Relaxed surfaces of CaK2H4F8 (P4/nnc)

Miller indices refer to the conventional cell with roughly a = 5.6 Å, c = 11.8 Å. A slab's termination, or an adsorbate's site, needn't be the most stable one. Unless it was free, the lattice is the bulk crystal's, which may come from another functional.

A (001) slab (2 Ca, 16 F, 8 H and 4 K atoms), relaxed in r2SCAN:
30
Lattice="5.6384 0 0 0 5.6384 0 0 0 26.1574" pbc="T T F"
K 2.819 2.819 8.144
H 2.819 0 8.909
F 1.867 0.614 8.87
F 5.024 1.867 8.87
H 0 2.819 8.909
F 0.614 3.771 8.87
F 3.771 5.024 8.87
Ca 0 0 10.117
H 2.819 0 11.481
F 3.788 0.597 11.504
F 0.597 1.85 11.504
H 0 2.819 11.481
F 5.041 3.788 11.504
F 1.85 5.041 11.504
K 2.819 2.819 12.59
K 0 0 13.567
H 2.819 0 14.677
F 2.222 0.969 14.653
F 4.669 2.222 14.653
H 0 2.819 14.677
F 0.969 3.417 14.653
F 3.417 4.669 14.653
Ca 2.819 2.819 16.041
H 2.819 0 17.248
H 0 2.819 17.248
F 3.433 0.952 17.287
F 0.952 2.205 17.287
F 4.686 3.433 17.287
F 2.205 4.686 17.287
K 0 0 18.014

A (103) slab (8 Ca, 64 F, 32 H and 16 K atoms), relaxed in r2SCAN:
120
Lattice="5.6384 0 0 0 20.5472 0 0 0 28.0606" pbc="T T F"
F 0.983 0.884 7.838
F 1.837 11.158 7.838
H 0.021 0.492 8.042
H 2.798 10.766 8.042
F 3.902 10.256 8.299
F 4.555 20.529 8.299
F 3.343 5.156 8.43
F 5.114 15.43 8.43
H 2.889 4.268 8.765
H 5.568 14.542 8.765
K 3.013 7.803 8.897
K 5.444 18.077 8.897
F 2.321 3.245 9.208
F 0.498 13.519 9.208
Ca 2.764 0.959 9.278
F 0.745 8.991 9.333
Ca 0.055 11.233 9.278
F 2.074 19.265 9.333
K 0.064 4.593 9.582
K 2.756 14.867 9.582
H 0.16 8.19 9.805
H 2.659 18.464 9.805
F 4.66 2.235 10.09
F 3.798 12.508 10.09
F 5.153 7.31 10.239
F 3.305 17.583 10.239
H 5.622 1.76 10.397
H 2.836 12.033 10.397
F 0.988 1.312 10.766
F 1.832 11.586 10.766
F 1.918 6.357 10.93
F 0.901 16.631 10.93
H 2.879 5.874 11.285
H 5.579 16.148 11.285
F 3.427 0.191 11.404
F 5.03 10.465 11.404
F 3.842 5.36 11.628
F 4.615 15.633 11.628
H 0.002 9.667 11.931
H 2.817 19.94 11.931
K 2.856 2.957 12.068
K 5.602 13.231 12.068
F 0.626 4.322 12.319
F 2.193 14.596 12.319
Ca 0.054 6.596 12.406
Ca 2.766 16.869 12.406
F 0.613 8.89 12.499
F 2.206 19.164 12.499
K 0.005 0.022 12.833
K 2.814 10.295 12.833
H 0.035 3.535 12.926
H 2.784 13.809 12.926
F 3.835 7.857 13.186
F 4.622 18.131 13.186
F 5.098 2.747 13.478
H 2.863 7.353 13.497
F 3.36 13.021 13.478
H 5.594 17.627 13.497
F 1.891 6.885 13.855
F 0.928 17.159 13.855
F 1.891 1.718 14.206
F 0.928 11.991 14.206
H 2.863 1.249 14.564
F 5.098 5.855 14.583
H 5.594 11.523 14.564
F 3.36 16.129 14.583
F 3.835 0.745 14.875
F 4.622 11.019 14.875
H 0.035 5.067 15.134
H 2.784 15.341 15.134
K 0.005 8.581 15.227
K 2.814 18.855 15.227
F 2.206 9.986 15.561
F 0.613 20.26 15.561
Ca 0.054 2.007 15.654
F 0.626 4.281 15.742
Ca 2.766 12.281 15.654
F 2.193 14.554 15.742
K 2.856 5.646 15.993
K 5.602 15.919 15.993
H 2.817 9.21 16.13
H 0.002 19.483 16.13
F 3.842 3.243 16.432
F 4.615 13.516 16.432
F 3.427 8.411 16.657
F 5.03 18.685 16.657
H 2.879 2.729 16.776
H 5.579 13.002 16.776
F 1.918 2.245 17.13
F 0.901 12.519 17.13
F 0.988 7.29 17.295
F 1.832 17.564 17.295
H 5.622 6.843 17.664
H 2.836 17.116 17.664
F 5.153 1.293 17.822
F 3.305 11.567 17.822
F 4.66 6.368 17.971
F 3.798 16.641 17.971
H 0.16 0.412 18.255
H 2.659 10.686 18.255
K 0.064 4.01 18.479
K 2.756 14.283 18.479
F 2.074 9.885 18.727
F 0.745 20.158 18.727
Ca 2.764 7.643 18.783
Ca 0.055 17.917 18.783
F 2.321 5.358 18.853
F 0.498 15.631 18.853
K 3.013 0.8 19.163
K 5.444 11.073 19.163
H 2.889 4.334 19.295
H 5.568 14.608 19.295
F 3.343 3.447 19.631
F 5.114 13.72 19.631
F 4.555 8.621 19.762
F 3.902 18.894 19.762
H 0.021 8.111 20.019
H 2.798 18.384 20.019
F 0.983 7.718 20.223
F 1.837 17.992 20.223

A (102) slab (6 Ca, 48 F, 24 H and 12 K atoms), relaxed in r2SCAN:
90
Lattice="5.6384 0 0 0 16.2244 0 0 0 29.2646" pbc="T T F"
F 4.885 15.704 7.691
F 1.829 11.861 8.275
H 5.427 15.139 8.315
H 2.791 11.541 8.554
F 3.904 11.101 8.919
K 2.67 15.817 8.991
F 0.509 14.423 9.193
Ca 0.054 12.256 9.676
F 3.296 6.13 10.004
K 3.009 8.845 9.95
F 1.079 1.649 10.096
F 0.744 10.056 10.166
F 3.775 13.697 10.223
H 0.013 1.467 10.262
F 4.502 1.204 10.498
H 2.838 5.338 10.497
H 2.822 13.291 10.615
H 0.156 9.375 10.77
F 2.245 4.411 11.136
F 1.818 12.9 11.074
K 0.031 5.874 11.219
F 5.135 8.584 11.368
Ca 2.767 2.221 11.611
K 5.619 14.979 11.817
F 5.019 11.897 11.901
F 2.325 16.193 11.896
F 4.654 3.614 12.115
F 1.901 7.786 12.233
H 5.596 3.158 12.512
H 5.623 11.248 12.558
H 2.86 7.396 12.667
H 2.874 15.52 12.678
F 0.93 2.723 12.957
F 3.836 6.953 13.098
F 0.616 10.579 13.288
K 2.807 12.049 13.31
F 3.437 14.88 13.381
Ca 0.029 8.353 13.632
F 3.417 1.908 13.83
K 2.84 4.697 13.949
F 0.605 6.073 13.988
F 3.79 9.708 14.13
F 0.928 14.102 14.235
H 2.806 1.237 14.55
H 2.837 9.245 14.573
H 0.013 5.464 14.715
H 5.62 13.681 14.692
F 1.891 8.824 15.03
F 4.668 13.218 15.135
F 2.214 0.628 15.276
K 5.617 2.004 15.316
F 5.041 4.793 15.434
Ca 2.79 14.573 15.632
F 5.02 8.046 15.884
K 0.012 10.877 15.955
F 2.204 12.347 15.977
F 4.622 15.973 16.167
F 1.889 3.979 16.307
H 5.583 7.406 16.587
H 5.597 15.529 16.597
H 2.835 11.678 16.707
H 2.861 3.544 16.753
F 0.919 15.14 17.032
F 3.804 3.087 17.149
F 0.494 6.733 17.369
K 2.838 7.947 17.448
F 3.439 11.029 17.363
Ca 0.052 4.481 17.653
F 3.323 14.342 17.897
K 2.788 0.827 18.045
F 0.574 2.29 18.129
F 1.001 10.026 18.19
H 2.663 13.551 18.494
H 5.635 9.635 18.649
H 5.62 1.364 18.767
F 3.956 5.498 18.767
H 2.806 5.235 19.003
F 4.683 9.229 19.041
F 2.076 12.87 19.099
F 1.74 5.052 19.169
F 5.162 0.571 19.261
K 5.448 14.08 19.315
Ca 2.765 10.67 19.589
F 2.31 8.503 20.072
K 0.149 7.109 20.273
F 4.553 11.825 20.346
H 0.028 11.385 20.711
H 3.031 7.787 20.95
F 0.99 11.065 20.989
F 3.572 7.222 21.574

A (101) slab (6 Ca, 48 F, 24 H and 12 K atoms), relaxed in r2SCAN:
90
Lattice="5.6384 0 0 0 12.956 0 0 0 31.364" pbc="T T F"
F 3.326 4.148 8.017
F 5.131 10.626 8.017
H 2.81 3.894 8.828
H 0.01 10.372 8.828
K 0.017 4.796 8.985
K 2.802 11.274 8.985
F 1.077 0.508 9.322
F 1.742 6.986 9.322
H 0.016 0.472 9.503
H 2.803 6.95 9.503
F 4.46 0.351 9.791
F 3.997 6.829 9.791
F 2.087 3.564 9.933
F 0.732 10.042 9.933
Ca 2.698 1.57 10.732
Ca 0.121 8.048 10.732
F 4.636 3.022 10.78
F 3.821 9.5 10.78
H 5.443 2.442 11.236
H 3.015 8.92 11.236
F 0.352 5.881 11.545
F 2.467 12.359 11.545
F 0.647 1.796 11.782
F 2.172 8.274 11.782
K 2.887 5.274 11.873
K 5.57 11.752 11.873
H 5.545 5.512 12.555
H 2.912 11.99 12.555
F 3.325 1.889 12.909
F 5.132 8.367 12.909
F 5.04 5.148 13.465
F 3.418 11.626 13.465
H 2.74 1.497 13.79
H 0.079 7.975 13.79
K 5.58 2.503 14.198
K 2.878 8.981 14.198
F 1.924 4.714 14.452
F 0.895 11.192 14.452
F 2.15 1.125 14.695
F 0.669 7.603 14.695
H 2.849 4.45 15.023
H 5.609 10.928 15.023
F 3.805 4.137 15.615
F 4.653 10.615 15.615
F 4.653 0.575 15.749
Ca 0.045 5.595 15.682
F 3.805 7.053 15.749
Ca 2.775 12.073 15.682
H 5.609 0.261 16.341
H 2.849 6.739 16.341
F 0.669 3.586 16.669
F 2.15 10.064 16.669
F 1.924 6.475 16.912
F 0.895 12.953 16.912
K 2.878 2.208 17.166
K 5.58 8.686 17.166
H 0.079 3.215 17.574
H 2.74 9.693 17.574
F 5.04 6.042 17.899
F 3.418 12.52 17.899
F 5.132 2.822 18.455
F 3.325 9.3 18.455
H 5.545 5.677 18.808
H 2.912 12.155 18.808
K 2.887 5.915 19.491
K 5.57 12.393 19.491
F 2.172 2.915 19.582
F 0.647 9.393 19.582
F 0.352 5.308 19.819
F 2.467 11.786 19.819
H 3.015 2.269 20.127
H 5.443 8.747 20.127
F 3.821 1.689 20.584
Ca 0.121 3.141 20.632
F 4.636 8.167 20.584
Ca 2.698 9.619 20.632
F 0.732 1.147 21.431
F 2.087 7.625 21.431
F 3.997 4.361 21.573
F 4.46 10.839 21.573
H 2.803 4.239 21.861
H 0.016 10.717 21.861
F 1.742 4.204 22.042
F 1.077 10.682 22.042
K 0.017 6.393 22.379
K 2.802 12.871 22.379
H 0.01 0.817 22.536
H 2.81 7.295 22.536
F 5.131 0.563 23.347
F 3.326 7.041 23.347
